Relaxed surfaces of PdCu5Au6 (P4/mmm)

Miller indices refer to the conventional cell with roughly a = 2.9 Å, c = 21.9 Å. A slab's termination, or an adsorbate's site, needn't be the most stable one. Unless it was free, the lattice is the bulk crystal's, which may come from another functional.

A (001) slab (6 Au, 5 Cu and 1 Pd atoms), relaxed in RPBE with the first 6 atoms held:
12
Lattice="2.909 0 0 0 2.909 0 0 0 34.4174" pbc="T T F"
Au 0 0 5.907
Cu 1.455 1.455 7.687
Au 0 0 9.539
Cu 1.455 1.455 11.351
Pd 0 0 13.03
Cu 1.455 1.455 14.71
Au 0 0 16.524
Cu 1.455 1.455 18.362
Au 0 0 20.177
Au 1.455 1.455 22.419
Cu 0 0 24.254
Au 1.455 1.455 26.04

A (001) slab with O added as an adsorbate (30 Au, 25 Cu, 1 O and 5 Pd atoms), relaxed in RPBE with the first 30 atoms held:
61
Lattice="2.909 5.8181 0 -5.8181 2.909 0 0 0 34.4174" pbc="T T F"
Au -1.455 1.455 5.9
Au -4.364 4.364 5.9
Au -1.455 4.364 5.9
Au 1.455 4.364 5.9
Au -1.455 7.273 5.9
Cu 0 0 7.685
Cu -2.909 2.909 7.685
Cu 0 2.909 7.685
Cu -2.909 5.818 7.685
Cu 0 5.818 7.685
Au -1.455 1.455 9.519
Au -4.364 4.364 9.519
Au -1.455 4.364 9.519
Au 1.455 4.364 9.519
Au -1.455 7.273 9.519
Au 0 0 11.747
Au -2.909 2.909 11.747
Au 0 2.909 11.747
Au -2.909 5.818 11.747
Au 0 5.818 11.747
Cu -1.455 1.455 13.561
Cu -4.364 4.364 13.561
Cu -1.455 4.364 13.561
Cu 1.455 4.364 13.561
Cu -1.455 7.273 13.561
Au 0 0 15.396
Au -2.909 2.909 15.396
Au 0 2.909 15.396
Au -2.909 5.818 15.396
Au 0 5.818 15.396
Cu -1.453 1.453 17.203
Cu -4.366 4.365 17.203
Cu -1.454 4.364 17.203
Cu 1.454 4.362 17.206
Cu -1.457 7.27 17.202
Pd -2.911 2.908 18.885
Pd -0.002 2.908 18.889
Pd -2.911 5.816 18.889
Pd -0.001 5.818 18.887
Pd -2.909 8.725 18.887
Cu -1.455 1.454 20.565
Cu -4.367 4.359 20.565
Cu -1.459 4.365 20.565
Cu 1.454 4.362 20.565
Cu -1.454 7.269 20.565
Au -2.911 2.907 22.393
Au -0.016 2.914 22.371
Au -2.919 5.802 22.373
Au 0.006 5.829 22.373
Au -2.898 8.716 22.374
Cu -1.41 1.447 24.235
Cu -4.413 4.37 24.236
Cu -1.448 4.406 24.236
Cu 1.447 4.358 24.168
Cu -1.463 7.223 24.234
Au -2.913 2.907 25.945
Au -5.779 2.925 26.022
Au -0.048 2.881 26.033
Au -2.887 5.772 26.027
Au -0.024 5.863 26.029
O 1.439 4.355 27.038

A (001) slab with O added as an adsorbate (30 Au, 25 Cu, 1 O and 5 Pd atoms), relaxed in RPBE with the first 30 atoms held:
61
Lattice="2.909 5.8181 0 -5.8181 2.909 0 0 0 34.4174" pbc="T T F"
Au 0 0 5.907
Au -2.909 2.909 5.907
Au 0 2.909 5.907
Au -2.909 5.818 5.907
Au 0 5.818 5.907
Cu -1.455 1.455 7.687
Cu -4.364 4.364 7.687
Cu -1.455 4.364 7.687
Cu 1.455 4.364 7.687
Cu -1.455 7.273 7.687
Au 0 0 9.539
Au -2.909 2.909 9.539
Au 0 2.909 9.539
Au -2.909 5.818 9.539
Au 0 5.818 9.539
Cu -1.455 1.455 11.351
Cu -4.364 4.364 11.351
Cu -1.455 4.364 11.351
Cu 1.455 4.364 11.351
Cu -1.455 7.273 11.351
Pd 0 0 13.03
Pd -2.909 2.909 13.03
Pd 0 2.909 13.03
Pd -2.909 5.818 13.03
Pd 0 5.818 13.03
Cu -1.455 1.455 14.71
Cu -4.364 4.364 14.71
Cu -1.455 4.364 14.71
Cu 1.455 4.364 14.71
Cu -1.455 7.273 14.71
Au 0 0.001 16.521
Au -2.908 2.909 16.521
Au 0 2.909 16.519
Au -2.91 5.818 16.521
Au 0 5.817 16.521
Cu -1.456 1.454 18.357
Cu -4.363 4.362 18.357
Cu -1.455 4.365 18.357
Cu 1.456 4.364 18.357
Cu -1.455 7.273 18.357
Au 0 0 20.176
Au -2.909 2.909 20.176
Au 0 2.909 20.164
Au -2.909 5.818 20.176
Au 0 5.818 20.176
Au -1.476 1.468 22.403
Au -4.377 4.342 22.403
Au -1.441 4.385 22.403
Au 1.476 4.35 22.403
Au -1.455 7.273 22.442
Cu 0 2.909 24.175
Cu -2.898 2.962 24.251
Cu -2.92 5.765 24.251
Cu 0.053 5.807 24.251
Cu 2.856 5.83 24.251
Au -1.503 1.434 26.043
Au -4.343 4.315 26.043
Au -1.475 4.412 26.043
Au 1.503 4.384 26.043
Au -1.455 7.273 25.957
O 0 2.909 27.049

A (001) slab with O2H added as an adsorbate (30 Au, 25 Cu, 1 H, 2 O and 5 Pd atoms), relaxed in RPBE with the first 30 atoms held:
63
Lattice="2.909 5.8181 0 -5.8181 2.909 0 0 0 34.4174" pbc="T T F"
Au -1.455 1.455 5.9
Au -4.364 4.364 5.9
Au -1.455 4.364 5.9
Au 1.455 4.364 5.9
Au -1.455 7.273 5.9
Cu 0 0 7.685
Cu -2.909 2.909 7.685
Cu 0 2.909 7.685
Cu -2.909 5.818 7.685
Cu 0 5.818 7.685
Au -1.455 1.455 9.519
Au -4.364 4.364 9.519
Au -1.455 4.364 9.519
Au 1.455 4.364 9.519
Au -1.455 7.273 9.519
Au 0 0 11.747
Au -2.909 2.909 11.747
Au 0 2.909 11.747
Au -2.909 5.818 11.747
Au 0 5.818 11.747
Cu -1.455 1.455 13.561
Cu -4.364 4.364 13.561
Cu -1.455 4.364 13.561
Cu 1.455 4.364 13.561
Cu -1.455 7.273 13.561
Au 0 0 15.396
Au -2.909 2.909 15.396
Au 0 2.909 15.396
Au -2.909 5.818 15.396
Au 0 5.818 15.396
Cu -1.455 1.455 17.203
Cu -4.364 4.367 17.202
Cu -1.451 4.362 17.205
Cu 1.452 4.365 17.205
Cu -1.453 7.269 17.202
Pd -5.816 2.909 18.881
Pd -2.909 2.91 18.882
Pd 0.001 2.907 18.89
Pd -2.908 5.818 18.882
Pd 0 5.821 18.892
Cu -1.453 1.456 20.56
Cu -4.361 4.356 20.565
Cu -1.462 4.369 20.56
Cu 1.465 4.359 20.558
Cu -1.456 7.28 20.564
Au -0.013 2.905 22.348
Au 0.016 5.822 22.349
Au -2.91 2.927 22.39
Au -2.908 5.819 22.385
Au -2.907 8.71 22.39
Cu -1.452 1.452 24.241
Cu -4.429 4.419 24.209
Cu -1.367 4.373 24.23
Cu 1.368 4.355 24.237
Cu -1.383 7.221 24.206
Au -2.92 2.97 25.933
Au -2.903 5.819 25.931
Au -2.884 8.666 25.939
Au -0.003 2.793 26.103
Au 0.024 5.932 26.109
O -0.214 4.378 27.805
O 0.908 4.324 28.755
H 0.59 4.967 29.419

A (001) slab with O2H added as an adsorbate (30 Au, 25 Cu, 1 H, 2 O and 5 Pd atoms), relaxed in RPBE with the first 30 atoms held:
63
Lattice="2.909 5.8181 0 -5.8181 2.909 0 0 0 34.4174" pbc="T T F"
Au 0 0 5.907
Au -2.909 2.909 5.907
Au 0 2.909 5.907
Au -2.909 5.818 5.907
Au 0 5.818 5.907
Cu -1.455 1.455 7.687
Cu -4.364 4.364 7.687
Cu -1.455 4.364 7.687
Cu 1.455 4.364 7.687
Cu -1.455 7.273 7.687
Au 0 0 9.539
Au -2.909 2.909 9.539
Au 0 2.909 9.539
Au -2.909 5.818 9.539
Au 0 5.818 9.539
Cu -1.455 1.455 11.351
Cu -4.364 4.364 11.351
Cu -1.455 4.364 11.351
Cu 1.455 4.364 11.351
Cu -1.455 7.273 11.351
Pd 0 0 13.03
Pd -2.909 2.909 13.03
Pd 0 2.909 13.03
Pd -2.909 5.818 13.03
Pd 0 5.818 13.03
Cu -1.455 1.455 14.71
Cu -4.364 4.364 14.71
Cu -1.455 4.364 14.71
Cu 1.455 4.364 14.71
Cu -1.455 7.273 14.71
Au 0 0 16.518
Au -2.91 2.91 16.517
Au 0 2.909 16.515
Au -2.908 5.817 16.516
Au 0.001 5.818 16.511
Cu 1.456 4.362 18.35
Cu -1.455 7.269 18.349
Cu -1.456 1.458 18.35
Cu -4.364 4.367 18.352
Cu -1.453 4.362 18.351
Au -2.909 2.909 20.16
Au -0.002 2.911 20.165
Au -2.907 5.82 20.165
Au 0.002 5.818 20.159
Au 2.908 5.816 20.159
Au -4.359 4.366 22.349
Au -1.47 1.464 22.407
Au -1.434 4.347 22.413
Au 1.469 4.382 22.419
Au -1.47 7.258 22.41
Cu 0.075 2.842 24.246
Cu -5.753 2.993 24.241
Cu -2.968 2.959 24.234
Cu -2.966 5.746 24.243
Cu -0.007 5.821 24.213
Au -1.503 1.48 25.982
Au -1.401 4.339 25.976
Au 1.479 4.418 25.974
Au -1.479 7.228 25.97
Au -4.389 4.371 26.19
O -3.846 4.119 28.282
O -4.22 5.244 29.089
H 0.76 2.022 29.488
